Relaxed structures from a DFT study of anatase TiO2 with 1 N for O and 1 F for O in 8 formula units; lowest arrangement found, stress-free

They can include metastable forms, forms that only their symmetry keeps from distorting, and reference structures, such as a clean host or a free molecule. Many lattices were held, and may come from another functional. Learned potentials proposed many of the starting structures, and made any amorphous part.

A crystal, started in the anatase structure (Ti8NO14F), loosely relaxed in PBEsol with the lattice free:
{"group": "Cmm2", "cell": {"a": 7.591, "b": 7.597, "c": 9.506}, "sites": [["F", "2b", 0, 0.5, 0.7757], ["N", "2b", 0, 0.5, 0.2102], ["O", "2a", 0, 0, 0.2035], ["O", "2a", 0, 0, 0.7834], ["O", "4c", 0.25, 0.25, 0.2928], ["O", "4c", 0.25, 0.25, 0.7088], ["O", "4d", 0.2475, 0.5, 0.5409], ["O", "4d", 0.2476, 0.5, 0.95], ["O", "4e", 0, 0.2465, 0.4596], ["O", "4e", 0, 0.248, 0.0365], ["Ti", "2a", 0, 0, 0.0064], ["Ti", "2b", 0, 0.5, 0.0171], ["Ti", "4c", 0.25, 0.25, 0.4974], ["Ti", "4d", 0.2371, 0, 0.7471], ["Ti", "4e", 0, 0.2542, 0.2503]]}

A crystal, started in the anatase structure (Ti8NO14F), loosely relaxed in PBEsol with the lattice free:
{"group": "Cmm2", "cell": {"a": 7.587, "b": 7.618, "c": 9.488}, "sites": [["F", "2a", 0, 0, 0.4708], ["N", "2b", 0, 0.5, 0.04], ["O", "2a", 0, 0, 0.0425], ["O", "2b", 0, 0.5, 0.4667], ["O", "4c", 0.25, 0.25, 0.5396], ["O", "4c", 0.25, 0.25, 0.9563], ["O", "4d", 0.2453, 0, 0.2981], ["O", "4d", 0.2495, 0, 0.708], ["O", "4e", 0, 0.2493, 0.2124], ["O", "4e", 0, 0.2499, 0.7887], ["Ti", "2a", 0, 0, 0.2341], ["Ti", "2b", 0, 0.5, 0.2376], ["Ti", "4c", 0.25, 0.25, 0.7509], ["Ti", "4d", 0.2359, 0.5, 0.502], ["Ti", "4e", 0, 0.2585, 0.9986]]}

A crystal, started in the anatase structure (Ti8NO14F), relaxed in PBEsol with the lattice free:
{"group": "Cmm2", "cell": {"a": 7.551, "b": 7.613, "c": 9.543}, "sites": [["F", "2a", 0, 0, 0.2196], ["N", "2b", 0, 0.5, 0.214], ["O", "2a", 0, 0, 0.7967], ["O", "2b", 0, 0.5, 0.7933], ["O", "4c", 0.25, 0.25, 0.2992], ["O", "4c", 0.25, 0.25, 0.7137], ["O", "4d", 0.2481, 0.5, 0.9617], ["O", "4d", 0.2497, 0.5, 0.5475], ["O", "4e", 0, 0.2428, 0.0506], ["O", "4e", 0, 0.2497, 0.466], ["Ti", "2a", 0, 0, 0.9923], ["Ti", "2b", 0, 0.5, 0.0108], ["Ti", "4c", 0.25, 0.25, 0.5055], ["Ti", "4d", 0.2442, 0.5, 0.752], ["Ti", "4e", 0, 0.2662, 0.2568]]}

A crystal, started in the anatase structure (Ti8NO14F), relaxed in r2SCAN+rVV10 with the lattice free:
{"group": "Cmm2", "cell": {"a": 7.56, "b": 7.618, "c": 9.53}, "sites": [["F", "2a", 0, 0, 0.2204], ["N", "2b", 0, 0.5, 0.214], ["O", "2a", 0, 0, 0.7966], ["O", "2b", 0, 0.5, 0.7926], ["O", "4c", 0.25, 0.25, 0.2989], ["O", "4c", 0.25, 0.25, 0.714], ["O", "4d", 0.2481, 0.5, 0.9619], ["O", "4d", 0.2499, 0.5, 0.5472], ["O", "4e", 0, 0.2427, 0.0502], ["O", "4e", 0, 0.25, 0.4663], ["Ti", "2a", 0, 0, 0.9925], ["Ti", "2b", 0, 0.5, 0.0106], ["Ti", "4c", 0.25, 0.25, 0.5055], ["Ti", "4d", 0.2442, 0.5, 0.7521], ["Ti", "4e", 0, 0.2664, 0.2569]]}

A crystal, started in the anatase structure (Ti8NO14F), relaxed in LDA with the lattice free:
{"group": "Cmm2", "cell": {"a": 7.496, "b": 7.551, "c": 9.451}, "sites": [["F", "2a", 0, 0, 0.2188], ["N", "2b", 0, 0.5, 0.2147], ["O", "2a", 0, 0, 0.7959], ["O", "2b", 0, 0.5, 0.7937], ["O", "4c", 0.25, 0.25, 0.2986], ["O", "4c", 0.25, 0.25, 0.7142], ["O", "4d", 0.2484, 0.5, 0.9623], ["O", "4d", 0.2484, 0.5, 0.5471], ["O", "4e", 0, 0.2431, 0.05], ["O", "4e", 0, 0.2482, 0.4663], ["Ti", "2a", 0, 0, 0.9927], ["Ti", "2b", 0, 0.5, 0.0106], ["Ti", "4c", 0.25, 0.25, 0.5055], ["Ti", "4d", 0.2446, 0.5, 0.7523], ["Ti", "4e", 0, 0.2656, 0.2568]]}
